Relaxed point defects in CdZnS2 (P-4m2)

Each is one defect in a periodic cell, named by the atoms that it adds and removes. Nearby atoms may have rearranged, and its site needn't be the most stable one. Unless it was free, the lattice is the bulk crystal's, which may come from another functional.

One Zn vacancy (Cd16S32Zn15), relaxed in r2SCAN+rVV10:
63
Lattice="0 0 -11.3729 -7.8724 7.8724 -5.6865 15.7449 0 11.3729" pbc="T T T"
Zn -5.904 5.941 -14.122
Cd -3.924 3.972 -11.413
Cd 0.001 7.826 -11.325
S 0.914 1.968 -9.93
S -3.922 5.891 -9.819
S -0.001 5.866 -9.778
Zn -1.986 5.923 -8.539
Zn 1.968 5.867 -8.435
S -5.904 7.82 -7.393
S 1.968 0.017 -7.293
S 1.968 3.919 -7.293
S -1.955 3.954 -7.227
Cd 0.112 0.006 -5.707
Cd 3.824 0.006 -5.707
Cd 0.112 3.93 -5.707
Cd 3.824 3.93 -5.707
Cd -0.012 7.836 -5.726
Cd 3.948 7.836 -5.726
Cd -3.937 3.982 -5.639
Cd 7.873 3.982 -5.639
S -0.019 1.968 -4.135
S 3.955 1.968 -4.135
S 7.858 1.968 -4.118
S -3.936 5.943 -4.092
S -0.015 5.917 -4.133
S 3.951 5.917 -4.133
S 7.872 5.943 -4.092
Zn 1.968 1.968 -2.9
Zn 9.841 1.968 -2.866
Zn -1.95 5.886 -2.852
Zn 5.887 5.886 -2.852
Zn 1.968 5.97 -2.9
Zn -1.951 1.968 -2.838
Zn 5.887 1.968 -2.838
S 1.968 3.989 -1.706
S 9.841 0.03 -1.578
S 9.841 3.906 -1.578
S 5.847 0.013 -1.533
S -1.911 3.924 -1.533
S 5.847 3.924 -1.533
S -1.981 7.854 -1.541
S 5.918 7.854 -1.541
Cd 0.119 0.027 -0.014
Cd 3.818 0.027 -0.014
Cd 0.119 3.909 -0.014
Cd 3.818 3.909 -0.014
Cd 7.861 3.972 -0.04
Cd 3.935 7.826 0.047
S 3.023 1.968 1.443
S 7.896 1.968 1.529
S 11.785 1.968 1.529
S 3.937 5.866 1.595
S 7.858 5.891 1.554
Zn 9.841 5.838 2.786
Zn 5.922 5.923 2.834
Zn 9.841 1.968 2.852
Zn 6.342 1.968 3.18
Zn 13.339 1.968 3.18
S 9.841 0.016 4.137
S 9.841 3.92 4.137
S 5.891 3.954 4.146
S 11.823 1.968 7.255
S 13.834 0.013 9.84
